Relaxed structures: Fm-3m ZrB12(110) on Fm-3m VN(100)

2 cells of ZrB12(110) on 9 of VN(100), with [1-12] along [011]; the film is strained by +1.9% and −3.9% in the plane and +0.6% along its normal. The learned potential PET-MAD placed the film on the substrate, for up to three pairs of terminations. DFT then relaxed up to 6 Å on each side of the interface, with the rest of the substrate held and the rest of the film rigid, and the same atoms of each slab alone.

The strained slab of Fm-3m ZrB12(110) alone (96 B and 8 Zr atoms), relaxed in r2SCAN+rVV10:
104
Lattice="-8.6962 0 0 -2.8987 -8.6962 0 0 0 24" pbc="T T F"
B -3.503 -7.011 7.028
B -9.488 -5.014 7.058
B -2.31 -4.227 7.081
B -2.354 -2.54 7.12
B -10.742 -7.738 7.204
B -9.265 -6.644 7.241
B -9.502 -3.282 7.322
B -3.777 -1.701 7.343
B -2.221 -5.933 7.352
B -5.352 -2.846 7.37
B -5.018 -6.78 7.481
B -3.748 -3.485 7.483
B -9.206 -8.307 7.669
B -5.332 -1.08 7.75
Zr -7.331 -4.585 8.306
Zr -1.536 -0.354 8.344
B -5.877 -6.851 8.834
B -8.788 -2.628 8.825
B -10.602 -8.365 8.913
B -8.774 -6.976 8.93
B -2.894 -6.862 8.883
B -4.824 -3.851 8.879
B -5.84 -2.461 8.948
B -2.987 -2.365 8.936
B -9.819 -5.546 8.96
B -4.023 -1.022 8.994
B -7.357 -6.813 9.736
B -5.307 -5.319 9.71
B -7.286 -2.537 9.741
B -8.298 -1.09 9.682
B -6.387 -8.315 9.777
B -4.334 -6.815 9.768
B -9.37 -4.057 9.799
B -1.587 -2.506 9.826
B -10.199 -6.957 9.921
B -4.377 -2.535 9.951
B -4.865 -8.3 10.65
B -6.851 -5.366 10.629
B -7.794 -3.985 10.656
B -1.069 -1.028 10.681
Zr -5.85 -0.394 10.733
Zr -2.968 -4.714 10.918
B -7.276 -2.525 11.548
B -6.376 -8.321 11.565
B -10.198 -6.877 11.561
B -4.373 -6.867 11.575
B -7.342 -6.826 11.567
B -5.369 -5.388 11.565
B -9.276 -3.987 11.587
B -4.375 -2.542 11.578
B -1.547 -2.478 11.61
B -8.265 -1.055 11.562
B -10.681 -8.341 12.418
B -2.979 -6.874 12.443
B -9.725 -5.404 12.41
B -4.883 -3.993 12.418
B -5.878 -2.526 12.443
B -3.927 -1.055 12.41
B -5.858 -6.873 12.482
B -8.716 -6.84 12.517
B -8.757 -2.525 12.482
B -2.918 -2.492 12.517
Zr -7.303 -4.603 13.146
Zr -1.506 -0.255 13.146
B -9.208 -8.345 13.35
B -2.493 -5.414 13.345
B -3.41 -3.997 13.35
B -5.392 -1.066 13.345
B -5.898 -6.886 14.14
B -8.797 -2.538 14.14
B -10.77 -8.352 14.211
B -3.027 -6.857 14.219
B -9.612 -5.438 14.188
B -4.973 -4.004 14.211
B -5.925 -2.509 14.219
B -3.815 -1.09 14.188
B -8.675 -6.944 14.346
B -2.878 -2.596 14.346
B -6.2 -8.375 15.041
B -9.098 -4.027 15.041
B -4.453 -6.856 15.146
B -5.529 -5.426 15.05
B -7.352 -2.508 15.146
B -8.428 -1.077 15.05
B -10.196 -6.881 15.156
B -4.398 -2.533 15.156
B -7.253 -6.971 15.275
B -1.455 -2.623 15.275
Zr -2.996 -4.771 15.622
Zr -5.895 -0.423 15.622
B -4.89 -8.265 16.335
B -7.789 -3.917 16.335
B -6.782 -5.352 16.4
B -0.984 -1.004 16.4
B -2.295 -6.88 16.562
B -5.194 -2.532 16.562
B -6.71 -8.252 16.651
B -5.141 -5.914 16.719
B -9.609 -3.904 16.651
B -8.04 -1.565 16.719
B -3.867 -6.862 16.92
B -6.765 -2.514 16.92
B -6.932 -6.772 17.059
B -1.134 -2.424 17.059
